Relaxed structures: amorphous As24Ga9S55.6Se11.4

A learned potential made each cell by melting and quenching, and set its density. DFT then relaxed only the atoms.

A cell of the glass (As19Ga7S44Se9), relaxed in r2SCAN-D3:
79
Lattice="12.8605 0 0 0 12.8605 0 0 0 12.8605" pbc="T T T"
S 5.535 7.389 0.245
S 10.478 9.331 0.743
As 7.567 12.712 0.663
Ga 5.328 2.514 0.83
Ga 6.38 5.479 0.979
S 11.708 5.21 1.223
As 8.45 9.78 1.434
S 9.252 2.664 1.617
S 2.293 6.419 1.551
S 5.742 0.453 1.711
S 2.275 11.817 1.714
Se 2.426 9.584 1.882
As 2.621 4.33 2.149
S 0.338 12.212 2.175
Se 8.335 6.097 2.302
S 4.944 4.144 2.466
S 8.671 11.729 2.464
Se 4.533 9.361 2.865
Se 10.854 2.018 3.018
Se 7.772 8.177 3.172
Se 12.092 8.106 3.5
As 11.168 10.316 3.916
S 0.051 11.75 4.175
S 2.022 4.679 4.345
As 10.001 3.533 4.661
As 4.856 6.272 4.949
As 3.968 10.026 5.091
S 7.961 2.682 5.248
As 3.391 3.075 5.186
S 6.074 12.643 5.316
As 6.479 10.421 5.452
As 12.617 7.35 5.644
S 6.95 6.806 5.652
S 11.596 2.932 6.128
S 10.785 10.058 6.1
As 8.031 0.588 6.15
Se 3.485 7.924 6.174
S 4.766 4.49 6.327
S 10.316 6.446 6.401
S 2.141 0.214 6.702
S 12.529 9.245 6.82
Se 2.231 2.39 7.19
Ga 11.591 4.701 7.501
Ga 6.985 7.88 7.626
S 0.974 5.508 7.724
S 6.758 10.126 7.656
S 3.539 12.169 7.874
S 9.449 7.43 8.034
S 7.022 1.156 8.097
As 8.748 2.529 8.632
S 10.155 11.964 8.749
S 11.769 0.301 8.974
S 7.466 4.299 8.984
As 4.091 6.178 9.079
S 0.709 6.64 9.384
As 2.442 8.097 9.367
S 11.045 4.532 9.619
S 6.009 7.186 9.573
Ga 9.121 5.678 9.654
As 2.268 11.761 9.796
S 1.662 1.047 10.2
S 11.689 9.188 10.389
As 9.991 10.584 10.616
S 8.926 1.725 10.837
As 3.824 1.357 10.873
S 3.652 5.069 10.923
As 11.019 1.068 10.995
S 3.983 11.923 11.24
S 8.697 6.941 11.436
S 2.428 8.582 11.5
Ga 10.708 7.74 11.897
S 10.915 12.059 12.139
Se 12.225 2.522 12.408
Ga 3.489 6.762 12.468
S 6.867 3.674 12.559
S 12.416 6.399 12.57
S 3.227 2.171 12.848
As 10.268 3.906 12.843
S 7.016 10.531 12.79

A cell of the glass (As19Ga7S44Se9), relaxed in r2SCAN-D3:
79
Lattice="12.8605 0 0 0 12.8605 0 0 0 12.8605" pbc="T T T"
As 4.066 9.838 0.088
S 2.232 2.235 0.373
S 9.909 5.523 0.638
S 2.544 8.198 0.627
S 11.371 2.231 0.674
S 0.383 5.341 0.917
S 6.78 11.967 0.872
Se 11.772 9.467 1.033
As 8.809 11.003 0.967
Se 7.883 2.96 1.106
S 9.86 12.539 2.112
Se 3.52 4.738 2.285
S 4.224 10.33 2.369
As 2.113 2.686 2.54
Ga 11.772 11.31 2.582
As 3.431 8.137 2.742
S 8.985 8.233 2.84
S 0.792 12.479 2.78
As 11.285 8.285 3.058
S 3.781 1.311 3.154
Ga 2.174 10.945 3.625
Se 10.494 4.304 3.794
S 8.376 4.973 3.752
Se 6.698 0.816 3.949
S 1.637 8.754 3.928
S 4.669 4.709 4.121
S 11.385 10.066 4.466
S 1.369 5.208 5.005
S 6.727 9.439 5
As 8.662 8.244 5.061
As 8.418 12.559 5.245
As 2.938 0.905 5.253
S 10.189 2.687 5.34
S 7.784 6.086 5.327
S 3.381 11.585 5.447
As 12.22 1.756 5.583
As 6.511 2.258 5.839
As 3.368 5.105 5.974
S 3.769 7.414 6.255
S 7.16 10.959 6.301
S 4.409 1.859 6.682
S 11.287 0.133 6.832
Ga 0.257 5.274 7.004
S 10.977 5.892 7.023
S 7.901 0.916 7.089
As 12.815 11.207 7.068
S 0.441 2.905 7.419
S 5.255 7.103 7.609
S 11.326 9.774 7.889
S 1.623 6.605 8.252
As 5.588 9.228 8.509
Se 2.304 0.304 8.919
S 10.125 3.062 8.929
As 10.587 5.267 9.167
S 8.378 5.686 9.247
As 8.581 7.949 9.15
S 0.677 11.742 9.152
As 12.132 2.131 9.306
S 3.61 9.485 9.445
S 3.947 4.532 9.805
Se 5.801 12.822 9.826
Ga 11.682 9.463 10.128
Ga 3.713 11.637 10.163
S 6.654 8.307 10.283
As 0.962 6.531 10.391
S 0.497 3.614 10.457
S 5.547 3.651 10.607
S 9.955 8.205 10.901
S 0.821 8.689 10.914
S 8.927 0.756 11.118
As 9.245 11.422 11.242
S 11.438 11.448 11.34
Se 3.144 5.957 11.423
Se 5.118 1.491 11.467
S 2.875 11.587 12.282
As 9.752 3.416 12.542
Ga 7.339 1.042 12.715
Ga 0.313 3.281 12.703
S 11.688 6.238 12.803

A cell of the glass (As19Ga7S44Se9), relaxed in r2SCAN-D3:
79
Lattice="12.8605 0 0 0 12.8605 0 0 0 12.8605" pbc="T T T"
S 8.54 7.743 0.149
Se 0.201 3.813 0.228
S 9.381 11.929 0.217
As 1.236 12.524 0.289
S 0.202 10.473 0.372
S 7.498 2.239 0.707
As 4.083 7.078 1.314
As 5.496 1.347 1.458
S 1.243 4.912 1.719
S 2.072 8.032 1.784
S 0.286 0.748 2.018
S 5.5 8.74 1.971
S 7.574 5.452 2.13
S 4.345 3.064 2.219
S 11.027 6.765 2.434
Se 9.312 11.972 2.418
S 10.127 3.008 2.555
As 10.136 9.627 2.644
S 3.334 12.275 2.594
Ga 12.462 5.355 3.351
As 8.033 3.694 3.464
Ga 9.061 6.609 3.526
Se 4.18 6.145 3.555
As 1.506 12.822 3.847
S 11.51 3.344 3.984
S 8.512 8.777 3.972
As 5.042 11.738 4.004
As 5.265 8.193 4.148
S 11.803 10.145 4.053
Ga 4.178 2.319 4.374
S 3.276 9.15 4.831
S 5.774 0.78 4.889
S 2.043 1.842 4.929
S 0.801 6.458 5.003
S 8.765 4.995 5.142
Ga 12.25 8.372 5.353
S 4.748 4.128 5.803
S 3.893 10.857 5.777
Se 9.829 1.527 6.2
S 10.72 7.3 6.64
S 0.775 9.491 6.817
Ga 12.428 5.891 6.908
S 7.513 10.035 6.968
S 6.032 3.328 7.123
S 6.111 8.625 7.195
S 12.302 3.702 7.266
As 10.109 3.499 7.617
Se 6.926 6.663 7.634
As 11.892 10.585 7.624
Se 0.011 12.858 7.899
S 2.777 2.996 8.105
As 9.784 0.346 8.287
S 7.443 0.409 8.351
Se 4.776 2.161 8.589
S 0.704 6.51 8.921
As 3.011 6.663 9.052
As 7.317 11.188 9.109
S 2.828 8.846 9.235
S 10.181 2.177 9.513
S 5.203 11.322 9.587
S 9.139 8.746 9.73
Se 1.628 2.489 9.881
S 12.131 10.305 9.904
Ga 7.613 7.091 10.003
As 0.741 12.003 10.033
Ga 4.581 9.346 10.565
As 0.862 4.778 10.7
S 8.482 5.122 10.676
S 5.687 7.489 11.086
S 2.803 5.717 11.196
S 12.63 0.538 11.608
As 7.095 1.171 11.646
S 11.407 6.928 11.674
As 10.124 8.798 11.762
Se 4.723 1.271 12.026
S 7.483 11.786 12.343
S 3.622 10.19 12.481
As 9.578 5.778 12.56
As 1.762 8.969 12.55

A cell of the glass (As19Ga7S44Se9), relaxed in r2SCAN-D3:
79
Lattice="12.8605 0 0 0 12.8605 0 0 0 12.8605" pbc="T T T"
S 4.67 5.604 0.12
Ga 3.519 1.688 0.186
S 1.874 3.296 0.22
Se 4.702 9.58 0.358
S 12.295 0.348 0.495
As 10.025 0.721 0.514
As 6.212 4.038 0.641
S 7.616 7.844 0.649
S 11.358 3.975 0.843
S 1.453 6.816 0.814
S 9.054 11.575 0.813
S 1.398 10.173 0.982
Ga 0.034 2.377 1.364
Ga 2.875 5.1 1.358
As 5.548 12.696 1.492
As 2.509 8.408 1.856
S 11.357 8.41 1.879
S 3.659 0.775 2.244
S 5.191 10.499 2.287
As 9.993 3.611 2.569
S 11.281 10.226 2.745
S 9.132 5.654 2.88
As 0.584 11.008 2.892
Ga 8.566 12.031 2.994
Se 6.87 0.795 3.185
S 0.478 2.306 3.594
S 3.342 4.918 3.602
Ga 10.911 6.913 3.595
As 5.35 5.901 3.672
S 10.391 0.513 3.779
S 12.728 5.597 3.944
Se 1.004 8.93 4.168
As 11.753 3.641 4.429
S 6.379 3.92 4.362
S 8.374 10.404 4.48
S 11.131 12.14 5.197
S 2.811 9.52 5.328
Se 10.412 8.09 5.635
S 7.792 4.344 5.721
S 6.767 8.034 5.669
S 5.09 6.868 5.754
S 4.483 1.59 5.883
S 12.262 0.459 6.383
S 5.258 11.191 6.364
Ga 7.507 11.346 6.353
Se 8.422 0.737 6.608
S 10.607 6.233 6.836
Se 1.404 3.549 6.914
As 4.313 3.536 6.896
As 1.318 6.045 6.871
S 2.51 8.852 7.199
As 4.676 0.092 7.629
S 2.433 12.658 7.735
Se 6.82 4.014 7.751
As 7.62 7.983 7.836
S 8.501 9.99 7.982
S 12.225 6.418 8.067
As 11.428 12.534 8.437
As 7.863 1.859 8.617
Ga 1.896 10.664 8.561
S 9.826 3.018 8.697
Se 12.373 10.407 8.682
S 2.448 6.074 8.845
S 5.556 8.311 8.838
S 4.067 3.01 9.101
As 1.97 3.872 9.25
S 12.701 1.124 9.571
S 5.87 11.773 10.403
As 10.978 2.302 10.525
S 2.827 9.746 10.465
Se 9.309 7.502 10.56
S 5.859 7.61 10.695
S 9.586 0.634 11.127
As 4.079 11.323 11.352
As 7.57 8.936 11.521
S 2.63 0.071 11.657
S 7.706 4.626 11.877
S 5.563 2.279 12.237
As 9.051 6.292 12.695

A cell of the glass (As19Ga7S44Se9), relaxed in r2SCAN-D3:
79
Lattice="12.8605 0 0 0 12.8605 0 0 0 12.8605" pbc="T T T"
Ga 12.782 6.262 0.234
As 2.693 10.113 0.226
S 5.837 6.933 0.323
Se 9.238 0.375 0.417
S 3.395 12.178 0.6
S 1.46 2.322 0.711
S 10.171 4.243 0.819
Ga 11.614 1.12 0.888
S 1.905 5.824 1.157
As 8.513 9.453 1.443
S 6.58 10.578 1.379
Ga 6.4 2.016 1.579
S 12.528 12.137 1.749
Ga 1.682 0.275 1.753
S 6.912 4.205 1.818
S 11.368 7.359 1.758
Ga 1.913 7.663 2.325
S 8.302 0.846 2.428
Se 11.167 3.009 2.356
S 12.615 8.752 2.408
Se 3.524 9.295 2.438
S 4.845 1.103 2.885
Ga 7.463 11.628 3.147
S 9.35 10.356 3.323
S 6.573 7.991 3.808
S 3.076 3.963 3.928
S 9.104 5.884 3.936
S 2.027 0.635 4.001
As 4.836 5.373 4.144
S 12.626 5.742 4.068
S 0.717 7.452 4.406
As 12.789 1.038 4.652
As 4.364 2.3 4.755
S 6.136 11.75 4.953
S 6.066 3.797 5.22
As 4.896 8.708 5.224
As 10.789 6.155 5.444
Se 7.725 6.891 5.367
S 3.981 6.688 5.82
Se 9.344 0.57 5.93
S 10.445 3.956 5.983
Se 12.627 11.923 6.015
S 0.683 2.701 6.103
As 7.553 10.635 6.299
S 6.214 8.905 7.062
S 11.925 3.286 7.231
As 7.619 1.183 7.484
As 11.075 12.845 7.595
S 0.249 8.877 7.693
S 3.06 10.839 7.781
S 12.744 6.908 8.005
S 6.833 11.902 8.079
S 10.397 10.876 8.385
S 9.006 7.11 8.749
S 2.928 3.287 8.933
As 2.037 9.341 9.143
As 2.347 12.563 9.118
Se 8.812 1.378 9.548
Ga 8.739 11.837 9.527
As 11.047 6.52 9.585
S 5.826 6.993 9.715
S 4.71 3.388 9.919
S 4.414 12.782 10.064
Se 1.292 3.792 10.33
S 1.151 11.05 10.376
As 7.848 7.115 10.768
S 11.325 8.343 10.857
S 8.041 10.593 11.229
S 8.076 4.906 11.337
S 11.772 1.365 11.479
As 1.134 1.625 11.466
As 4.271 1.694 11.459
As 4.386 7.258 11.454
S 0.348 7.873 11.52
Se 4.483 9.662 11.516
S 6.369 1.503 12.216
S 11.522 4.63 12.166
As 6.182 4.751 12.641
As 9.752 10.899 12.593

A cell of the glass (As19Ga7S44Se9), relaxed in r2SCAN-D3:
79
Lattice="12.8605 0 0 0 12.8605 0 0 0 12.8605" pbc="T T T"
S 11.478 2.833 0.033
S 1.593 4.935 0.443
S 10.747 12.515 0.579
Ga 8.311 7.498 0.787
S 5.96 11.05 0.862
S 3.193 1.78 0.956
Ga 3.582 4.003 0.983
As 11.645 7.861 1.259
As 2.519 10.153 1.368
Se 9.741 9.5 1.716
As 12.716 2.189 1.842
S 4.838 1.134 1.965
Ga 6.469 4.829 2.123
S 0.653 4.323 2.159
Se 4.44 7.691 2.318
S 2.198 8.15 2.272
S 8.003 3.215 2.624
As 10.039 4.194 2.556
S 7.204 6.887 2.654
S 6.776 10.641 2.675
S 1.411 11.664 2.685
Se 4.303 4.395 3.337
S 11.224 2.502 3.541
S 6.702 12.307 3.896
As 4.7 2.09 4.047
As 12.242 6.478 4.125
As 2.995 12.055 4.244
Se 9.954 5.838 4.397
S 2.582 1.441 4.528
As 8.803 12.816 4.745
S 12.186 8.616 4.836
S 6.498 8.687 5.815
S 8.337 3.255 5.911
S 1.643 11.261 5.864
S 0.477 5.782 5.983
S 7.516 1.373 6.051
S 3.811 6.341 6.31
As 6.069 6.486 6.317
As 0.961 7.992 6.309
S 8.969 11.153 6.262
Se 9.623 7.751 7.023
Se 11.226 0.882 7.223
S 1.547 2.735 7.388
S 5.03 3.532 7.643
As 7.503 8.767 7.815
As 12.249 11.572 7.816
Ga 2.65 11.33 7.921
S 4.482 12.771 7.875
Se 8.633 3.816 8.011
S 10.865 4.24 8.103
As 9.269 12.628 8.056
Ga 3.504 1.968 8.269
S 3.406 9.244 8.309
As 3.854 5.298 8.353
S 1.684 4.421 8.513
S 6.45 6.892 8.555
Se 0.118 8.326 8.589
As 10.718 7.751 9.089
S 0.983 12.132 9.244
S 10.524 11.218 9.338
S 10.856 5.472 9.678
Ga 5.113 12.537 10.116
S 7.144 11.401 10.169
As 4.458 9.292 10.31
S 3.247 2.202 10.521
S 9.033 1.47 11.013
S 5.18 1.723 11.04
S 3.658 11.225 11.204
S 3.299 7.748 11.492
As 11.242 0.962 11.654
S 6.975 7.978 11.968
S 12.742 8.607 12.287
As 7.643 11.648 12.269
As 10.021 10.65 12.443
S 7.9 1.026 12.625
S 5.497 4.821 12.849
Se 10.299 6.369 12.85
Ga 5.024 7.176 12.849
S 0.648 10.394 12.845
